Relaxed structures from a DFT study of these cases:
- the reaction Ti(acac)* + 3 F* → Ti vacancy + TiF3(acac)(g) at a top Ti atom (originally bonded to 4 O and 2 F) on fluorinated anatase TiO2(101), with 10.3 F per nm²
- the reaction Ti* + F* + Hacac(g) → Ti(acac)* + HF(g) at a top Ti atom (originally bonded to 4 O and 2 F) on fluorinated anatase TiO2(101), with 10.3 F per nm²
- the reaction Ti* + F* + Sn(acac)2(g) → Ti(acac)* + SnF(acac)(g) at a top Ti atom (originally bonded to 4 O and 2 F) on fluorinated anatase TiO2(101), with 10.3 F per nm²
- the reaction Ti* + 4 F* + Sn(acac)2(g) → Ti vacancy + TiF3(acac)(g) + SnF(acac)(g) at a top Ti atom (originally bonded to 4 O and 2 F) on fluorinated anatase TiO2(101), with 10.3 F per nm²
- a top Ti atom (originally bonded to 4 O and 2 F) carrying 1 acac (the surface has 1 F fewer) on fluorinated anatase TiO2(101), with 10.3 F per nm²
- the reaction Ti* + 4 F* + Hacac(g) → Ti vacancy + TiF3(acac)(g) + HF(g) at a top Ti atom (originally bonded to 4 O and 2 F) on fluorinated anatase TiO2(101), with 10.3 F per nm²
- the reaction Ti* + 4 F* → Ti vacancy + TiF4(g) at a top Ti atom (originally bonded to 4 O and 2 F) on fluorinated anatase TiO2(101), with 10.3 F per nm²

They can include metastable forms and reference structures, such as a clean host or a free molecule. Learned potentials proposed many of the starting structures, and made any amorphous part.

A slab (C5F23H7O86Ti48), relaxed in r2SCAN+rVV10 with the first 42 atoms held:
169
Lattice="11.3252 0 0 0 10.2475 0 0 0 35" pbc="T T F"
F 3.767 3.546 6.002
F 7.538 3.544 6.002
F 11.314 3.545 6
F 1.879 8.669 6.002
F 5.65 8.667 6.001
F 9.429 8.669 6.001
F 3.764 1.224 7.089
F 7.542 1.224 7.09
F 11.317 1.224 7.089
F 1.877 6.347 7.089
F 5.652 6.347 7.089
F 9.429 6.348 7.089
Ti 3.766 3.128 7.697
Ti 7.542 3.128 7.697
Ti 11.317 3.127 7.695
Ti 1.878 8.25 7.697
Ti 5.652 8.25 7.696
Ti 9.428 8.251 7.696
O 1.878 3.411 7.979
O 5.653 3.412 7.981
O 9.428 3.411 7.98
O 3.765 8.535 7.982
O 7.541 8.535 7.98
O 11.316 8.536 7.98
O 3.765 4.921 8.495
O 7.541 4.921 8.493
O 11.316 4.92 8.493
O 1.878 10.044 8.495
O 5.653 10.044 8.493
O 9.428 10.045 8.494
Ti 3.766 0.142 8.724
Ti 7.541 0.141 8.724
Ti 11.317 0.142 8.724
Ti 1.879 5.265 8.725
Ti 5.654 5.265 8.725
Ti 9.43 5.266 8.725
O 3.767 1.957 9.402
O 7.542 1.957 9.403
O 11.316 1.958 9.403
O 1.879 7.081 9.402
O 5.655 7.081 9.403
O 9.43 7.081 9.403
O 1.879 4.926 10.568
O 5.655 4.927 10.566
O 9.432 4.926 10.568
O 3.763 10.049 10.569
O 11.313 10.05 10.567
O 7.536 10.05 10.569
Ti 3.769 1.68 11.264
Ti 7.546 1.674 11.26
Ti 11.318 1.681 11.264
Ti 1.875 6.803 11.265
Ti 5.651 6.801 11.264
Ti 9.424 6.803 11.265
O 1.882 2.028 11.465
O 5.658 2.024 11.463
O 9.433 2.029 11.465
O 3.763 7.154 11.464
O 7.536 7.152 11.464
O 11.313 7.151 11.464
O 3.77 3.504 12.028
O 7.545 3.504 12.028
O 11.32 3.505 12.034
O 1.875 8.628 12.034
O 5.649 8.627 12.038
O 9.425 8.629 12.027
Ti 1.883 3.856 12.222
Ti 5.661 3.852 12.221
Ti 9.431 3.858 12.225
Ti 3.762 8.981 12.221
Ti 7.537 8.974 12.235
Ti 11.311 8.98 12.218
O 0.002 0.592 12.903
O 3.778 0.593 12.907
O 7.557 0.59 12.907
O 1.874 5.715 12.904
O 5.646 5.712 12.903
O 9.414 5.72 12.905
O 1.891 3.563 14.098
O 5.663 3.555 14.09
O 9.436 3.569 14.098
O 3.75 8.689 14.103
O 7.535 8.682 14.104
O 11.295 8.683 14.092
Ti 0.001 0.304 14.771
Ti 3.778 0.3 14.774
Ti 7.559 0.291 14.767
Ti 1.868 5.423 14.774
Ti 5.643 5.414 14.77
Ti 9.414 5.43 14.778
O 5.668 0.648 14.965
O 9.444 0.649 14.982
O 1.895 0.66 14.964
O 3.756 5.775 14.971
O 7.527 5.775 14.981
O 11.306 5.792 14.955
O 0.003 2.125 15.549
O 7.556 2.123 15.542
O 5.639 7.246 15.533
O 3.779 2.122 15.552
O 1.874 7.246 15.554
O 9.413 7.247 15.583
Ti 3.758 7.594 15.744
Ti 11.306 7.6 15.739
Ti 1.895 2.472 15.75
Ti 5.672 2.46 15.751
Ti 9.442 2.481 15.756
Ti 7.516 7.58 15.795
O 5.625 4.341 16.413
O 1.845 4.362 16.426
O 9.419 4.371 16.42
O 0.065 9.484 16.409
O 3.811 9.483 16.441
O 7.56 9.477 16.43
O 1.9 2.214 17.619
O 5.684 2.184 17.616
O 9.433 2.238 17.614
O 3.768 7.328 17.618
O 11.311 7.351 17.615
O 7.439 7.34 17.652
Ti 0.033 9.196 18.246
Ti 7.61 9.178 18.25
Ti 1.836 4.069 18.262
Ti 5.662 4.056 18.25
Ti 9.348 4.125 18.268
Ti 3.809 9.174 18.27
O 9.494 9.631 18.362
O 3.732 4.394 18.491
O 7.502 4.425 18.471
O 11.281 4.429 18.501
O 1.918 9.532 18.502
O 5.709 9.474 18.58
O 3.816 0.761 19.032
O 7.575 0.768 19.046
O 1.849 5.904 19.039
O 5.622 5.853 19.005
O 9.382 5.925 19.032
O 0.044 0.787 19.064
Ti 5.708 1.049 19.311
Ti 1.926 1.068 19.315
Ti 9.483 1.1 19.27
Ti 3.695 6.165 19.286
Ti 11.223 6.199 19.303
Ti 7.404 6.265 19.546
F 8.099 8.113 19.836
F 1.853 2.976 19.912
F 5.662 2.972 19.912
F 9.433 2.995 19.896
F 3.734 8.077 19.917
F 11.286 8.126 19.896
F 1.965 0.662 21.026
F 5.707 0.688 21.045
F 9.441 0.682 20.987
O 7.854 5.091 20.974
F 3.742 5.745 21.008
F 11.26 5.811 21.023
O 6.344 7.113 20.999
H 7.558 2.727 22.193
C 7.424 4.83 22.171
C 6.061 6.829 22.206
H 4.176 7.716 22.501
H 9.04 3.544 22.645
H 5.527 8.816 22.707
C 7.956 3.574 22.76
C 6.55 5.67 22.828
C 5.184 7.801 22.914
H 7.678 3.468 23.806
H 6.251 5.446 23.84
H 5.154 7.613 23.984

A slab (C5F23H7O86Ti48), relaxed in r2SCAN+rVV10 with the first 42 atoms held:
169
Lattice="11.3252 0 0 0 10.2475 0 0 0 35" pbc="T T F"
F 3.767 3.546 6.002
F 7.538 3.544 6.002
F 11.314 3.545 6
F 1.879 8.669 6.002
F 5.65 8.667 6.001
F 9.429 8.669 6.001
F 3.764 1.224 7.089
F 7.542 1.224 7.09
F 11.317 1.224 7.089
F 1.877 6.347 7.089
F 5.652 6.347 7.089
F 9.429 6.348 7.089
Ti 3.766 3.128 7.697
Ti 7.542 3.128 7.697
Ti 11.317 3.127 7.695
Ti 1.878 8.25 7.697
Ti 5.652 8.25 7.696
Ti 9.428 8.251 7.696
O 1.878 3.411 7.979
O 5.653 3.412 7.981
O 9.428 3.411 7.98
O 3.765 8.535 7.982
O 7.541 8.535 7.98
O 11.316 8.536 7.98
O 3.765 4.921 8.495
O 7.541 4.921 8.493
O 11.316 4.92 8.493
O 1.878 10.044 8.495
O 5.653 10.044 8.493
O 9.428 10.045 8.494
Ti 3.766 0.142 8.724
Ti 7.541 0.141 8.724
Ti 11.317 0.142 8.724
Ti 1.879 5.265 8.725
Ti 5.654 5.265 8.725
Ti 9.43 5.266 8.725
O 3.767 1.957 9.402
O 7.542 1.957 9.403
O 11.316 1.958 9.403
O 1.879 7.081 9.402
O 5.655 7.081 9.403
O 9.43 7.081 9.403
O 1.878 4.925 10.566
O 5.654 4.927 10.569
O 9.428 4.927 10.567
O 3.767 10.049 10.568
O 7.54 10.048 10.567
O 11.316 10.049 10.568
Ti 3.768 1.678 11.264
Ti 7.541 1.677 11.263
Ti 11.316 1.68 11.264
Ti 1.879 6.804 11.265
Ti 5.653 6.801 11.264
Ti 9.428 6.802 11.264
O 1.879 2.026 11.463
O 5.654 2.027 11.465
O 9.428 2.026 11.465
O 3.766 7.152 11.464
O 7.541 7.151 11.462
O 11.316 7.152 11.464
O 3.767 3.505 12.029
O 7.541 3.504 12.031
O 11.316 3.504 12.027
O 1.879 8.628 12.032
O 5.654 8.628 12.033
O 9.429 8.628 12.032
Ti 1.879 3.854 12.218
Ti 5.654 3.856 12.226
Ti 9.428 3.855 12.224
Ti 3.767 8.981 12.224
Ti 7.541 8.977 12.225
Ti 11.316 8.98 12.22
O 3.768 0.592 12.906
O 7.54 0.587 12.904
O 11.316 0.592 12.905
O 1.879 5.714 12.902
O 5.656 5.716 12.908
O 9.425 5.716 12.906
O 1.879 3.558 14.091
O 5.652 3.563 14.098
O 9.432 3.562 14.094
O 3.766 8.685 14.099
O 7.542 8.68 14.1
O 11.317 8.685 14.097
Ti 3.769 0.296 14.776
Ti 7.54 0.293 14.77
Ti 11.315 0.298 14.773
Ti 1.879 5.421 14.771
Ti 5.652 5.415 14.776
Ti 9.429 5.417 14.774
O 5.654 0.644 14.974
O 9.428 0.644 14.969
O 1.879 0.653 14.967
O 3.766 5.777 14.967
O 7.541 5.772 14.978
O 11.316 5.779 14.964
O 7.541 2.126 15.516
O 1.879 7.246 15.548
O 3.77 2.12 15.556
O 11.314 2.12 15.555
O 5.654 7.245 15.552
O 9.428 7.244 15.555
Ti 1.88 2.47 15.742
Ti 11.316 7.594 15.744
Ti 5.659 2.463 15.761
Ti 9.423 2.463 15.753
Ti 3.768 7.592 15.753
Ti 7.54 7.587 15.759
O 9.433 4.348 16.423
O 1.875 4.356 16.412
O 5.646 4.351 16.433
O 3.765 9.48 16.43
O 7.54 9.481 16.435
O 11.316 9.482 16.426
O 1.882 2.213 17.612
O 5.708 2.194 17.614
O 9.376 2.193 17.609
O 3.77 7.331 17.618
O 7.536 7.329 17.627
O 11.323 7.335 17.612
Ti 5.654 4.041 18.267
Ti 1.878 4.062 18.25
Ti 9.419 4.054 18.258
Ti 3.772 9.186 18.264
Ti 7.537 9.172 18.261
Ti 11.314 9.19 18.26
O 3.752 4.436 18.447
O 7.535 4.345 18.525
O 0.001 4.423 18.452
O 1.879 9.515 18.508
O 5.657 9.527 18.511
O 9.423 9.527 18.507
O 3.765 0.761 19.032
O 11.318 0.768 19.016
O 9.424 5.884 18.994
O 7.539 0.759 19.084
O 1.873 5.897 19.068
O 5.656 5.87 19.066
Ti 1.883 1.062 19.308
Ti 9.425 1.064 19.332
Ti 3.764 6.181 19.315
Ti 11.311 6.183 19.288
Ti 5.665 1.061 19.368
Ti 7.536 6.17 19.352
F 5.371 2.936 19.878
F 1.882 2.976 19.898
F 9.659 2.956 19.877
F 3.777 8.09 19.912
F 7.538 8.082 19.928
F 11.292 8.095 19.906
F 5.611 0.571 21.049
F 9.477 0.621 21.033
F 1.863 0.666 21.017
F 3.776 5.763 21.021
F 11.235 5.783 21.005
O 7.659 5.682 21.062
O 7.49 2.975 21.319
H 9.349 7.384 22.216
C 8.134 5.646 22.303
C 7.854 3.16 22.472
C 8.546 6.975 22.836
H 7.708 7.675 22.783
H 7.526 1.124 23.02
C 8.218 4.481 22.988
C 7.984 2.015 23.441
H 9.046 1.819 23.619
H 8.895 6.895 23.862
H 8.6 4.54 23.999
H 7.532 2.262 24.403

A slab (C5F23H7O86Ti48), relaxed in r2SCAN+rVV10 with the first 42 atoms held:
169
Lattice="11.3252 0 0 0 10.2475 0 0 0 35" pbc="T T F"
F 3.767 3.546 6.002
F 7.538 3.544 6.002
F 11.314 3.545 6
F 1.879 8.669 6.002
F 5.65 8.667 6.001
F 9.429 8.669 6.001
F 3.764 1.224 7.089
F 7.542 1.224 7.09
F 11.317 1.224 7.089
F 1.877 6.347 7.089
F 5.652 6.347 7.089
F 9.429 6.348 7.089
Ti 3.766 3.128 7.697
Ti 7.542 3.128 7.697
Ti 11.317 3.127 7.695
Ti 1.878 8.25 7.697
Ti 5.652 8.25 7.696
Ti 9.428 8.251 7.696
O 1.878 3.411 7.979
O 5.653 3.412 7.981
O 9.428 3.411 7.98
O 3.765 8.535 7.982
O 7.541 8.535 7.98
O 11.316 8.536 7.98
O 3.765 4.921 8.495
O 7.541 4.921 8.493
O 11.316 4.92 8.493
O 1.878 10.044 8.495
O 5.653 10.044 8.493
O 9.428 10.045 8.494
Ti 3.766 0.142 8.724
Ti 7.541 0.141 8.724
Ti 11.317 0.142 8.724
Ti 1.879 5.265 8.725
Ti 5.654 5.265 8.725
Ti 9.43 5.266 8.725
O 3.767 1.957 9.402
O 7.542 1.957 9.403
O 11.316 1.958 9.403
O 1.879 7.081 9.402
O 5.655 7.081 9.403
O 9.43 7.081 9.403
O 1.878 4.925 10.568
O 5.654 4.926 10.569
O 9.429 4.925 10.569
O 3.766 10.049 10.567
O 7.54 10.05 10.566
O 11.316 10.05 10.567
Ti 3.767 1.681 11.264
Ti 7.543 1.679 11.262
Ti 11.315 1.68 11.264
Ti 1.878 6.801 11.266
Ti 5.653 6.801 11.265
Ti 9.429 6.8 11.266
O 1.879 2.028 11.463
O 5.655 2.029 11.464
O 9.429 2.029 11.464
O 7.541 7.149 11.463
O 11.316 7.15 11.464
O 3.766 7.15 11.463
O 3.767 3.505 12.03
O 7.542 3.505 12.035
O 11.316 3.505 12.033
O 1.878 8.628 12.03
O 5.653 8.627 12.028
O 9.429 8.628 12.026
Ti 1.879 3.855 12.223
Ti 5.655 3.856 12.225
Ti 9.429 3.859 12.228
Ti 3.766 8.981 12.217
Ti 7.542 8.975 12.222
Ti 11.315 8.979 12.218
O 3.768 0.591 12.902
O 7.544 0.589 12.902
O 11.317 0.59 12.902
O 1.878 5.714 12.907
O 5.653 5.715 12.908
O 9.428 5.716 12.909
O 1.883 3.559 14.096
O 5.65 3.56 14.099
O 9.431 3.565 14.102
O 3.766 8.685 14.094
O 7.542 8.68 14.092
O 11.311 8.682 14.093
Ti 3.769 0.299 14.772
Ti 7.544 0.297 14.765
Ti 11.316 0.297 14.77
Ti 1.877 5.414 14.776
Ti 5.653 5.415 14.777
Ti 9.427 5.412 14.783
O 9.43 0.647 14.972
O 1.881 0.652 14.962
O 5.655 0.651 14.964
O 3.766 5.769 14.976
O 7.54 5.773 14.971
O 11.315 5.771 14.972
O 7.542 2.122 15.54
O 11.317 2.121 15.543
O 1.878 7.245 15.539
O 5.652 7.245 15.547
O 3.769 2.121 15.551
O 9.428 7.246 15.551
Ti 3.765 7.593 15.738
Ti 11.316 7.591 15.743
Ti 1.879 2.463 15.752
Ti 5.658 2.465 15.755
Ti 9.43 2.466 15.762
Ti 7.54 7.586 15.753
O 1.869 4.349 16.427
O 5.667 4.352 16.433
O 9.418 4.358 16.445
O 0.011 9.478 16.419
O 3.769 9.482 16.425
O 7.534 9.478 16.414
O 1.876 2.195 17.614
O 5.663 2.197 17.616
O 9.427 2.197 17.607
O 3.758 7.332 17.606
O 7.54 7.33 17.624
O 11.316 7.328 17.613
Ti 7.551 9.189 18.242
Ti 1.87 4.047 18.263
Ti 9.415 4.046 18.286
Ti 5.663 4.05 18.27
Ti 3.771 9.175 18.256
Ti 11.322 9.176 18.252
O 3.762 4.374 18.498
O 11.31 4.383 18.521
O 1.885 9.512 18.506
O 5.658 9.514 18.498
O 9.437 9.529 18.456
O 7.539 4.373 18.553
O 3.772 0.761 19.041
O 7.545 0.765 19.038
O 11.324 0.758 19.047
O 1.878 5.887 18.994
O 5.637 5.888 19.006
O 9.433 5.877 19.079
Ti 5.658 1.048 19.323
Ti 9.436 1.04 19.331
Ti 1.883 1.05 19.326
Ti 3.754 6.168 19.286
Ti 11.303 6.18 19.316
Ti 7.523 6.202 19.353
F 5.631 2.946 19.918
F 9.452 2.909 19.894
F 1.883 2.954 19.912
F 3.787 8.078 19.903
F 7.601 8.137 19.901
F 11.287 8.102 19.898
F 1.892 0.632 21.027
F 5.668 0.601 21.022
F 9.422 0.559 21.014
F 0.11 5.844 21.029
F 3.743 5.76 21
O 7.428 5.913 21.109
H 6.328 8.232 21.923
O 9.347 4.302 22.13
C 7.358 6.408 22.351
H 5.29 6.878 22.364
C 6.241 7.367 22.584
C 9.319 5.048 23.092
C 8.252 6.036 23.294
H 6.238 7.71 23.616
H 11.065 4.177 23.962
C 10.393 5.01 24.149
H 10.959 5.945 24.116
H 8.169 6.514 24.262
H 9.958 4.933 25.148

A molecule (C5F3H7O2Ti), relaxed in r2SCAN+rVV10:
18
C5F3H7O2Ti
Ti 0.053 -1.651 1.756
F 0.851 -3.105 1.157
F -1.34 -2.433 2.533
F 0.774 -0.932 3.195
O -1.26 -0.681 0.683
C -1.214 0.203 -0.255
C -2.547 0.644 -0.76
C -0.035 0.72 -0.767
C 1.215 0.304 -0.285
C 2.483 0.863 -0.842
O 1.334 -0.559 0.635
H -3.122 1.06 0.069
H -2.462 1.38 -1.555
H -3.098 -0.227 -1.12
H -0.081 1.458 -1.553
H 3.062 1.307 -0.03
H 3.083 0.046 -1.246
H 2.305 1.605 -1.616

A molecule (C5F3H7O2Ti), relaxed in r2SCAN+rVV10:
18
C5F3H7O2Ti
Ti 1.069 2.187 -0.099
F 0.334 3.237 1.111
F 1.003 2.784 -1.756
F 2.772 2.562 0.238
O 1.536 0.333 0.306
C 0.905 -0.791 0.34
C 1.726 -1.982 0.723
C -0.441 -0.923 0.047
C -1.226 0.181 -0.315
C -2.678 0.001 -0.63
O -0.753 1.353 -0.394
H 1.704 -2.727 -0.074
H 1.311 -2.454 1.616
H 2.753 -1.684 0.914
H -0.896 -1.902 0.099
H -2.793 -0.67 -1.484
H -3.136 0.959 -0.856
H -3.191 -0.465 0.214
